Relaxed structures: In0.9375Al0.0625As0.875Sb0.125/Al0.5Ga0.5Sb on GaSb(001)

Each layer is strained to the substrate's lattice, and an alloy is one quasirandom cell.

A superlattice of the two layers (Al13As22Ga12In23Sb26), relaxed in r2SCAN:
96
Lattice="8.6394 0 0 0 8.6394 0 0 0 36.8499" pbc="T T T"
In 4.321 4.326 0.808
In 8.638 4.327 0.843
In 0.012 8.631 0.763
In 4.305 8.633 0.759
As 6.477 8.635 2.246
As 2.16 8.632 2.297
As 2.179 4.328 2.356
As 6.461 4.327 2.354
In 2.175 2.136 3.843
In 6.467 2.111 3.807
In 6.454 6.532 3.827
In 2.185 6.505 3.868
As 8.623 2.139 5.319
As 8.62 6.506 5.326
As 4.339 2.032 5.368
As 4.338 6.602 5.42
Al 4.33 0.024 6.84
In 4.397 4.293 6.756
In 8.543 4.322 6.793
In -0.001 0.004 6.878
As 2.287 0.037 8.274
As 6.361 0.025 8.278
Sb 2.168 4.307 8.387
As 6.452 4.297 8.377
In 6.374 6.509 9.814
In 6.454 2.129 9.906
In 2.285 6.615 9.906
In 2.184 2.047 9.995
As 4.343 2.135 11.502
As 8.617 2.112 11.457
As 4.355 6.505 11.504
Sb 8.624 6.521 11.45
In 0.004 4.23 13.033
In 4.32 4.315 12.999
In 4.35 0.004 13.055
In 8.613 0.085 13.126
As 2.171 4.3 14.546
As 6.473 4.303 14.546
As 2.179 0.019 14.575
As 6.462 0.02 14.63
In 2.183 2.168 16.105
In 6.459 2.185 16.121
In 2.158 6.472 16.064
In 6.483 6.458 16.083
As 0.003 2.17 17.624
As 0.006 6.468 17.615
As 4.316 6.471 17.611
As 4.318 2.171 17.661
Ga 0.003 4.322 18.946
Al 0.001 8.636 18.901
Ga 4.321 8.629 18.946
Ga 4.317 4.333 18.954
Sb 2.158 4.323 20.478
Sb 6.481 4.327 20.475
Sb 2.156 8.635 20.464
Sb 6.485 8.63 20.467
Al 2.162 2.156 22.013
Al 6.476 2.156 22.015
Al 2.158 6.483 22.018
Ga 6.477 6.48 22.007
Sb -0.001 2.156 23.565
Sb 4.319 2.165 23.571
Sb 4.33 6.473 23.559
Sb 8.626 6.482 23.557
Ga 4.324 4.324 25.107
Al 8.633 4.323 25.108
Al 4.325 8.634 25.115
Al 8.632 8.635 25.117
Sb 2.17 4.326 26.645
Sb 6.477 -0.001 26.672
Sb 6.467 4.317 26.657
Sb 2.16 8.626 26.658
Al 2.163 2.16 28.195
Ga 6.469 2.164 28.201
Ga 2.165 6.47 28.197
Ga 6.471 6.472 28.197
Sb 4.326 2.156 29.746
Sb 8.627 2.167 29.728
Sb 4.32 6.48 29.736
Sb 8.637 6.469 29.718
Ga 4.325 4.322 31.267
Ga 8.633 4.322 31.26
Ga 4.325 8.634 31.279
Al 8.633 8.634 31.266
Sb 2.161 0.001 32.81
Sb 2.157 4.317 32.786
Sb 6.481 4.321 32.804
Sb 6.476 8.628 32.826
Al 2.158 6.468 34.345
Al 2.157 2.17 34.355
Al 6.48 2.164 34.369
Ga 6.483 6.465 34.357
Sb 0.004 2.182 35.901
Sb 4.313 2.176 35.887
Sb 4.322 6.463 35.871
Sb 8.638 6.456 35.883
